Relaxed structures from a DFT study of Ag on Mo's site at the 1/2⟨111⟩ edge dislocation in Mo (Im-3m)

They can include metastable forms and reference structures, such as a clean host or a free molecule. Learned potentials proposed many of the starting structures, and made any amorphous part.

The defect in the dipole's cell (AgMo608), relaxed in PBEsol with the first 429 atoms held:
609
Lattice="39.4671 0 0 0.48 30.9928 -2.5555 0 0 7.6665" pbc="T T T"
Mo 0.737 15.525 -1.279
Mo 3.352 15.666 -1.283
Mo 16.553 15.688 -1.271
Mo 5.978 15.79 -1.285
Mo 13.926 15.808 -1.269
Mo 8.623 15.868 -1.281
Mo 11.278 15.875 -1.274
Mo 0.596 20.058 -1.292
Mo 3.249 20.169 -1.292
Mo 16.651 20.191 -1.264
Mo 5.921 20.255 -1.288
Mo 8.605 20.305 -1.281
Mo 11.294 20.31 -1.274
Mo 13.979 20.27 -1.267
Mo 39.84 24.508 -1.276
Mo 3.116 24.606 -1.279
Mo 16.776 24.633 -1.279
Mo 5.853 24.684 -1.278
Mo 8.585 24.732 -1.278
Mo 11.314 24.739 -1.277
Mo 14.043 24.704 -1.277
Mo 36.798 28.696 -1.271
Mo 39.632 28.833 -1.274
Mo 19.711 28.874 -1.284
Mo 2.982 28.958 -1.275
Mo 16.897 29.002 -1.282
Mo 5.782 29.067 -1.276
Mo 8.563 29.141 -1.276
Mo 14.105 29.103 -1.283
Mo 11.332 29.156 -1.281
Mo 7.921 9.15 -0.061
Mo 0.536 0.027 -0.001
Mo 17.433 0.123 -0.001
Mo 3.369 0.162 -0.002
Mo 6.193 0.287 -0.003
Mo 14.602 0.259 -0.001
Mo 8.998 0.365 -0.001
Mo 11.792 0.355 -0.001
Mo 26 4.092 0.002
Mo 28.751 4.053 -0.001
Mo 31.499 4.063 -0.003
Mo 34.255 4.121 -0.004
Mo 23.237 4.174 0.003
Mo 37.024 4.211 -0.005
Mo 0.342 4.321 -0.009
Mo 20.457 4.281 0.006
Mo 3.151 4.448 -0.015
Mo 17.654 4.41 0.012
Mo 6.005 4.602 -0.018
Mo 14.806 4.567 0.015
Mo 11.882 4.737 0
Mo 8.942 4.756 -0.001
Mo 26.061 8.509 -0.007
Mo 28.769 8.474 -0.003
Mo 31.477 8.481 0.001
Mo 34.185 8.527 0.005
Mo 23.36 8.578 -0.009
Mo 36.887 8.604 0.007
Mo 20.668 8.673 -0.008
Mo 39.581 8.703 0.005
Mo 2.783 8.817 0
Mo 17.996 8.785 -0.003
Mo 15.368 8.926 0.015
Mo 5.402 8.957 -0.021
Mo 10.372 9.237 0.008
Mo 36.768 13.08 0.011
Mo 20.845 13.179 -0.012
Mo 39.395 13.207 0.009
Mo 2.541 13.349 0.006
Mo 18.233 13.32 -0.008
Mo 5.145 13.5 0.004
Mo 15.631 13.474 -0.004
Mo 7.76 13.626 0.002
Mo 13.021 13.609 -0.001
Mo 10.391 13.67 0
Mo 39.271 17.75 -0.011
Mo 2.426 17.883 -0.013
Mo 5.066 17.995 -0.012
Mo 15.719 17.981 0.014
Mo 7.724 18.072 -0.007
Mo 10.396 18.096 0.002
Mo 13.065 18.064 0.01
Mo 39.064 22.264 -0.007
Mo 2.286 22.367 -0.008
Mo 15.813 22.448 0.007
Mo 4.986 22.452 -0.007
Mo 7.693 22.509 -0.004
Mo 10.401 22.529 0.001
Mo 13.109 22.507 0.004
Mo 38.8 26.642 0.008
Mo 2.124 26.756 0.004
Mo 4.898 26.854 0.002
Mo 7.657 26.924 0.001
Mo 10.407 26.95 0
Mo 13.156 26.926 -0.003
Mo 15.914 26.857 -0.004
Mo 35.763 30.797 -0.001
Mo 21.696 30.924 -0.001
Mo 38.594 30.931 -0.001
Mo 12.836 9.119 0.058
Mo 4.847 6.682 1.25
Mo 7.726 6.818 1.226
Mo 30.587 1.847 1.276
Mo 25.041 1.926 1.281
Mo 27.819 1.855 1.279
Mo 33.362 1.905 1.274
Mo 22.242 2.038 1.281
Mo 36.157 2.006 1.274
Mo 38.969 2.127 1.272
Mo 19.421 2.17 1.283
Mo 2.33 2.26 1.269
Mo 16.58 2.319 1.285
Mo 5.179 2.408 1.269
Mo 8.033 2.543 1.271
Mo 13.721 2.477 1.281
Mo 10.875 2.571 1.279
Mo 25.12 6.316 1.276
Mo 27.85 6.268 1.276
Mo 30.578 6.262 1.276
Mo 33.309 6.298 1.277
Mo 22.385 6.396 1.278
Mo 36.044 6.367 1.277
Mo 19.643 6.496 1.283
Mo 38.785 6.46 1.275
Mo 2.066 6.567 1.267
Mo 16.886 6.612 1.296
Mo 14.068 6.742 1.31
Mo 11.056 6.852 1.3
Mo 27.882 10.699 1.27
Mo 30.571 10.69 1.277
Mo 33.258 10.725 1.284
Mo 22.534 10.842 1.262
Mo 25.2 10.752 1.264
Mo 35.934 10.801 1.29
Mo 38.594 10.906 1.29
Mo 1.764 11.03 1.288
Mo 19.887 10.957 1.265
Mo 17.268 11.093 1.27
Mo 4.369 11.178 1.281
Mo 14.681 11.264 1.281
Mo 6.945 11.353 1.271
Mo 12.107 11.42 1.286
Mo 9.524 11.462 1.274
Mo 38.463 15.43 1.279
Mo 1.608 15.573 1.275
Mo 17.425 15.642 1.284
Mo 4.225 15.71 1.271
Mo 6.857 15.822 1.271
Mo 14.804 15.772 1.287
Mo 9.509 15.879 1.276
Mo 12.163 15.86 1.284
Mo 1.477 20.097 1.264
Mo 4.138 20.201 1.263
Mo 14.872 20.248 1.29
Mo 6.814 20.276 1.27
Mo 9.502 20.311 1.276
Mo 12.19 20.302 1.284
Mo 1.288 24.542 1.279
Mo 4.029 24.635 1.277
Mo 6.765 24.704 1.276
Mo 9.495 24.739 1.278
Mo 12.223 24.732 1.278
Mo 14.953 24.684 1.278
Mo 37.745 28.743 1.284
Mo 1.106 28.876 1.282
Mo 3.917 28.997 1.28
Mo 17.833 28.961 1.272
Mo 6.712 29.097 1.28
Mo 12.255 29.145 1.275
Mo 15.033 29.074 1.272
Mo 9.486 29.154 1.278
Mo 37.95 4.246 2.55
Mo 1.275 4.361 2.545
Mo 4.096 4.495 2.539
Mo 6.971 4.659 2.537
Mo 26.964 8.493 2.55
Mo 21.564 8.639 2.547
Mo 24.26 8.552 2.547
Mo 6.254 9.014 2.521
Mo 8.748 9.203 2.507
Mo 19.102 13.271 2.546
Mo 0.676 17.796 2.544
Mo 3.303 17.923 2.542
Mo 5.95 18.025 2.544
Mo 0.491 22.3 2.548
Mo 3.185 22.398 2.547
Mo 5.887 22.475 2.549
Mo 1.48 0.072 2.554
Mo 18.378 0.075 2.554
Mo 4.312 0.206 2.554
Mo 15.544 0.216 2.554
Mo 7.13 0.321 2.553
Mo 12.727 0.331 2.556
Mo 9.93 0.373 2.554
Mo 24.16 4.143 2.558
Mo 26.917 4.074 2.557
Mo 29.666 4.051 2.554
Mo 32.417 4.078 2.552
Mo 35.176 4.148 2.552
Mo 21.386 4.243 2.561
Mo 18.592 4.365 2.566
Mo 15.761 4.51 2.57
Mo 12.871 4.684 2.567
Mo 9.923 4.78 2.555
Mo 29.671 8.472 2.554
Mo 32.38 8.492 2.558
Mo 35.087 8.55 2.561
Mo 37.787 8.635 2.562
Mo 1.008 8.739 2.56
Mo 18.882 8.746 2.551
Mo 3.665 8.86 2.552
Mo 16.235 8.876 2.562
Mo 13.665 9.045 2.599
Mo 11.18 9.222 2.593
Mo 35.006 13.008 2.566
Mo 37.646 13.12 2.566
Mo 0.801 13.253 2.564
Mo 3.409 13.399 2.561
Mo 16.498 13.422 2.551
Mo 6.015 13.547 2.559
Mo 13.892 13.569 2.553
Mo 8.635 13.652 2.557
Mo 11.269 13.661 2.556
Mo 16.6 17.945 2.569
Mo 13.952 18.041 2.567
Mo 8.614 18.086 2.55
Mo 11.287 18.092 2.56
Mo 16.712 22.421 2.562
Mo 8.596 22.52 2.553
Mo 11.304 22.526 2.557
Mo 14.012 22.491 2.56
Mo 39.732 26.682 2.562
Mo 3.05 26.791 2.558
Mo 16.837 26.826 2.55
Mo 5.819 26.882 2.557
Mo 8.574 26.938 2.556
Mo 11.323 26.948 2.554
Mo 14.074 26.907 2.552
Mo 36.706 30.841 2.555
Mo 39.539 30.976 2.555
Mo 28.742 1.844 3.833
Mo 25.969 1.896 3.836
Mo 31.511 1.86 3.83
Mo 34.292 1.935 3.829
Mo 23.177 1.997 3.836
Mo 37.092 2.045 3.829
Mo 20.364 2.124 3.837
Mo 0.443 2.17 3.827
Mo 3.277 2.308 3.824
Mo 17.53 2.267 3.84
Mo 14.674 2.425 3.839
Mo 6.132 2.458 3.825
Mo 8.98 2.568 3.826
Mo 11.822 2.555 3.837
Mo 26.031 6.296 3.831
Mo 28.759 6.262 3.831
Mo 31.488 6.269 3.831
Mo 34.22 6.318 3.832
Mo 23.297 6.366 3.832
Mo 36.957 6.397 3.832
Mo 0.233 6.494 3.828
Mo 20.558 6.461 3.835
Mo 2.987 6.605 3.816
Mo 17.809 6.572 3.845
Mo 5.788 6.724 3.801
Mo 8.73 6.847 3.791
Mo 26.093 10.73 3.821
Mo 28.778 10.691 3.827
Mo 31.467 10.697 3.834
Mo 34.152 10.747 3.842
Mo 23.421 10.809 3.817
Mo 36.823 10.834 3.845
Mo 20.767 10.916 3.819
Mo 39.476 10.945 3.845
Mo 18.138 11.045 3.824
Mo 2.636 11.076 3.842
Mo 5.231 11.236 3.833
Mo 15.54 11.203 3.832
Mo 7.805 11.399 3.826
Mo 12.967 11.376 3.841
Mo 10.387 11.468 3.835
Mo 36.719 15.337 3.837
Mo 39.334 15.478 3.833
Mo 2.48 15.62 3.828
Mo 18.296 15.595 3.837
Mo 15.679 15.732 3.841
Mo 5.101 15.752 3.825
Mo 7.739 15.848 3.828
Mo 13.045 15.837 3.841
Mo 10.394 15.881 3.835
Mo 39.184 20.016 3.82
Mo 2.362 20.134 3.819
Mo 5.028 20.23 3.821
Mo 15.762 20.221 3.846
Mo 7.709 20.293 3.827
Mo 10.398 20.313 3.834
Mo 13.085 20.288 3.841
Mo 38.925 24.473 3.838
Mo 2.202 24.575 3.833
Mo 4.942 24.661 3.832
Mo 7.675 24.72 3.832
Mo 10.405 24.741 3.833
Mo 13.133 24.72 3.833
Mo 15.864 24.66 3.832
Mo 38.689 28.789 3.839
Mo 2.045 28.918 3.836
Mo 18.771 28.919 3.827
Mo 4.851 29.034 3.835
Mo 15.964 29.04 3.828
Mo 7.638 29.122 3.835
Mo 13.179 29.128 3.829
Mo 10.409 29.159 3.832
Mo 15.018 6.695 3.86
Mo 12.106 6.833 3.881
Mo 19.324 0.027 5.11
Mo 2.425 0.117 5.11
Mo 5.254 0.248 5.109
Mo 16.488 0.17 5.109
Mo 8.065 0.348 5.109
Mo 13.663 0.298 5.111
Mo 10.86 0.369 5.109
Mo 25.081 4.116 5.113
Mo 27.834 4.061 5.111
Mo 30.582 4.054 5.108
Mo 33.335 4.097 5.107
Mo 22.313 4.207 5.115
Mo 36.099 4.179 5.106
Mo 19.526 4.322 5.119
Mo 38.878 4.283 5.103
Mo 2.211 4.403 5.099
Mo 5.047 4.546 5.093
Mo 16.71 4.458 5.126
Mo 13.843 4.626 5.127
Mo 7.948 4.712 5.099
Mo 10.895 4.772 5.108
Mo 25.16 8.528 5.103
Mo 27.866 8.482 5.106
Mo 30.574 8.474 5.11
Mo 33.283 8.508 5.114
Mo 22.462 8.607 5.102
Mo 35.988 8.576 5.117
Mo 19.774 8.708 5.104
Mo 38.685 8.668 5.117
Mo 1.898 8.776 5.114
Mo 17.114 8.829 5.112
Mo 4.54 8.907 5.101
Mo 14.512 8.981 5.139
Mo 7.095 9.082 5.061
Mo 9.574 9.234 5.087
Mo 35.888 13.042 5.121
Mo 19.972 13.224 5.099
Mo 38.521 13.163 5.121
Mo 1.672 13.3 5.119
Mo 4.277 13.45 5.115
Mo 17.365 13.37 5.104
Mo 14.762 13.523 5.107
Mo 6.886 13.59 5.114
Mo 12.146 13.64 5.111
Mo 9.513 13.667 5.112
Mo 38.4 17.703 5.101
Mo 1.55 17.84 5.099
Mo 17.478 17.906 5.124
Mo 4.184 17.96 5.098
Mo 14.837 18.013 5.123
Mo 6.836 18.051 5.101
Mo 9.504 18.094 5.109
Mo 12.177 18.081 5.118
Mo 1.388 22.334 5.103
Mo 4.085 22.426 5.103
Mo 6.79 22.494 5.105
Mo 9.499 22.527 5.11
Mo 12.207 22.519 5.113
Mo 14.913 22.471 5.117
Mo 37.864 26.6 5.121
Mo 1.196 26.72 5.116
Mo 3.974 26.824 5.113
Mo 17.761 26.792 5.105
Mo 6.739 26.905 5.112
Mo 9.491 26.947 5.111
Mo 12.239 26.94 5.108
Mo 14.993 26.884 5.107
Mo 34.821 30.755 5.111
Mo 37.65 30.886 5.111
Mo 20.75 30.972 5.11
Mo 12.011 9.179 5.168
Mo 6.746 6.771 6.35
Mo 29.665 1.842 6.388
Mo 26.895 1.872 6.391
Mo 32.435 1.88 6.385
Mo 24.11 1.959 6.391
Mo 35.223 1.969 6.385
Mo 21.304 2.08 6.392
Mo 38.03 2.085 6.383
Mo 1.385 2.214 6.382
Mo 18.477 2.218 6.394
Mo 4.227 2.357 6.38
Mo 15.628 2.372 6.396
Mo 7.084 2.505 6.384
Mo 12.77 2.521 6.391
Mo 9.927 2.575 6.386
Mo 24.209 6.34 6.387
Mo 26.94 6.28 6.386
Mo 29.668 6.26 6.387
Mo 32.398 6.281 6.387
Mo 35.132 6.341 6.387
Mo 21.472 6.427 6.389
Mo 37.871 6.428 6.387
Mo 1.149 6.53 6.381
Mo 18.727 6.533 6.397
Mo 3.913 6.644 6.367
Mo 15.956 6.653 6.412
Mo 13.098 6.794 6.433
Mo 9.837 6.851 6.375
Mo 26.987 10.712 6.378
Mo 29.674 10.688 6.385
Mo 32.363 10.709 6.392
Mo 24.31 10.779 6.374
Mo 35.044 10.772 6.399
Mo 21.649 10.878 6.373
Mo 37.71 10.868 6.401
Mo 0.888 10.987 6.401
Mo 19.011 11 6.377
Mo 3.505 11.125 6.396
Mo 16.403 11.146 6.383
Mo 6.089 11.297 6.385
Mo 13.826 11.325 6.396
Mo 8.665 11.438 6.381
Mo 11.248 11.452 6.396
Mo 37.592 15.383 6.391
Mo 19.164 15.544 -1.278
Mo 27.085 19.604 -1.281
Mo 29.659 19.555 -1.281
Mo 32.255 19.612 -1.257
Mo 24.508 19.773 -1.294
Mo 34.831 19.776 -1.276
Mo 21.922 19.945 -1.278
Mo 37.433 19.926 -1.287
Mo 19.297 20.081 -1.268
Mo 25.075 24.281 -1.324
Mo 22.269 24.426 -1.301
Mo 37.09 24.398 -1.263
Mo 19.515 24.542 -1.285
Mo 28.259 28.441 -1.279
Mo 31.104 28.443 -1.27
Mo 25.412 28.559 -1.286
Mo 33.952 28.554 -1.269
Mo 22.554 28.725 -1.286
Mo 28.117 24.195 -1.237
Mo 31.352 24.158 -1.21
Mo 34.295 24.282 -1.244
Mo 26.38 21.92 -0.13
Mo 28.786 12.909 -0.007
Mo 31.459 12.918 0.004
Mo 23.471 13.05 -0.018
Mo 26.121 12.957 -0.013
Mo 34.121 12.979 0.009
Mo 28.803 17.343 -0.005
Mo 26.173 17.42 -0.008
Mo 31.425 17.363 0.001
Mo 34.051 17.462 -0.001
Mo 23.567 17.567 -0.006
Mo 36.658 17.607 -0.006
Mo 20.963 17.721 0.003
Mo 18.35 17.861 0.01
Mo 28.859 21.829 -0.017
Mo 33.801 21.998 0.035
Mo 23.821 22.111 -0.021
Mo 36.403 22.143 0.007
Mo 21.181 22.253 -0.004
Mo 18.505 22.361 0.006
Mo 30.186 26.248 0.014
Mo 27.233 26.298 -0.005
Mo 33.122 26.358 0.019
Mo 24.334 26.47 -0.022
Mo 35.987 26.511 0.017
Mo 21.49 26.632 -0.017
Mo 18.689 26.757 -0.008
Mo 30.144 30.631 0
Mo 27.349 30.665 0
Mo 32.947 30.687 0.003
Mo 24.535 30.777 -0.002
Mo 31.295 21.808 0.103
Mo 26.039 24.237 1.234
Mo 23.201 24.385 1.246
Mo 27.908 15.142 1.269
Mo 30.565 15.122 1.277
Mo 25.265 15.217 1.265
Mo 33.213 15.186 1.285
Mo 35.844 15.296 1.283
Mo 22.644 15.351 1.268
Mo 20.033 15.495 1.275
Mo 27.951 19.568 1.261
Mo 30.528 19.561 1.291
Mo 25.369 19.712 1.259
Mo 33.113 19.658 1.292
Mo 35.692 19.83 1.275
Mo 22.791 19.896 1.274
Mo 20.177 20.039 1.284
Mo 38.305 19.973 1.266
Mo 17.536 20.157 1.29
Mo 29.197 24.174 1.299
Mo 32.383 24.203 1.328
Mo 35.238 24.32 1.307
Mo 38.009 24.434 1.287
Mo 20.431 24.504 1.266
Mo 17.69 24.606 1.274
Mo 29.207 28.43 1.283
Mo 26.364 28.512 1.274
Mo 32.053 28.475 1.286
Mo 34.904 28.601 1.286
Mo 23.508 28.668 1.269
Mo 20.658 28.826 1.27
Mo 27.173 21.843 2.405
Mo 27.009 12.934 2.545
Mo 24.353 13.016 2.539
Mo 21.718 13.132 2.54
Mo 27.046 17.384 2.546
Mo 37.527 17.656 2.548
Mo 24.682 22.055 2.506
Mo 22.065 22.21 2.547
Mo 25.303 26.404 2.537
Mo 22.431 26.585 2.535
Mo 19.621 26.718 2.545
Mo 29.678 12.907 2.552
Mo 32.35 12.931 2.562
Mo 29.678 17.329 2.553
Mo 32.303 17.391 2.556
Mo 24.442 17.521 2.551
Mo 34.921 17.508 2.554
Mo 21.831 17.667 2.553
Mo 19.224 17.817 2.564
Mo 29.637 21.775 2.637
Mo 32.111 21.879 2.628
Mo 34.655 22.05 2.578
Mo 37.286 22.185 2.553
Mo 19.4 22.328 2.556
Mo 28.224 26.243 2.567
Mo 31.177 26.272 2.567
Mo 34.087 26.415 2.577
Mo 36.929 26.557 2.569
Mo 28.283 30.642 2.557
Mo 31.078 30.641 2.558
Mo 25.477 30.732 2.553
Mo 33.885 30.721 2.558
Mo 22.647 30.871 2.553
Mo 28.793 15.129 3.828
Mo 31.447 15.14 3.836
Mo 26.144 15.187 3.82
Mo 34.092 15.217 3.839
Mo 23.515 15.303 3.821
Mo 20.903 15.447 3.828
Mo 28.821 19.524 3.818
Mo 26.244 19.678 3.827
Mo 33.969 19.719 3.84
Mo 23.648 19.828 3.818
Mo 36.563 19.88 3.826
Mo 21.051 19.994 3.837
Mo 18.417 20.119 3.843
Mo 27.028 24.152 3.78
Mo 30.382 24.161 3.848
Mo 24.128 24.347 3.789
Mo 21.35 24.466 3.817
Mo 18.6 24.575 3.827
Mo 30.154 28.425 3.841
Mo 27.312 28.467 3.832
Mo 33.003 28.51 3.841
Mo 24.459 28.613 3.827
Mo 35.855 28.651 3.842
Mo 21.606 28.776 3.825
Mo 31.393 19.583 3.853
Mo 33.352 24.246 3.876
Mo 36.17 24.36 3.853
Ag 28.003 21.875 5.007
Mo 25.438 21.993 5.03
Mo 27.897 12.92 5.102
Mo 30.569 12.909 5.111
Mo 25.236 12.985 5.096
Mo 33.236 12.954 5.119
Mo 22.594 13.092 5.095
Mo 30.558 17.339 5.113
Mo 27.923 17.353 5.107
Mo 33.179 17.422 5.111
Mo 25.302 17.464 5.1
Mo 22.699 17.617 5.107
Mo 35.79 17.558 5.107
Mo 20.095 17.77 5.117
Mo 35.533 22.1 5.122
Mo 22.924 22.161 5.096
Mo 38.171 22.224 5.108
Mo 20.286 22.291 5.112
Mo 17.612 22.393 5.115
Mo 29.206 26.222 5.118
Mo 26.264 26.333 5.089
Mo 32.152 26.309 5.138
Mo 23.383 26.53 5.092
Mo 35.04 26.463 5.13
Mo 20.552 26.677 5.098
Mo 29.213 30.632 5.113
Mo 26.414 30.695 5.11
Mo 32.01 30.658 5.113
Mo 23.593 30.822 5.109
Mo 30.548 21.767 5.197
Mo 32.973 21.935 5.165
Mo 29.679 15.123 6.387
Mo 27.027 15.162 6.377
Mo 32.332 15.159 6.394
Mo 24.391 15.262 6.376
Mo 34.969 15.255 6.395
Mo 21.772 15.397 6.382
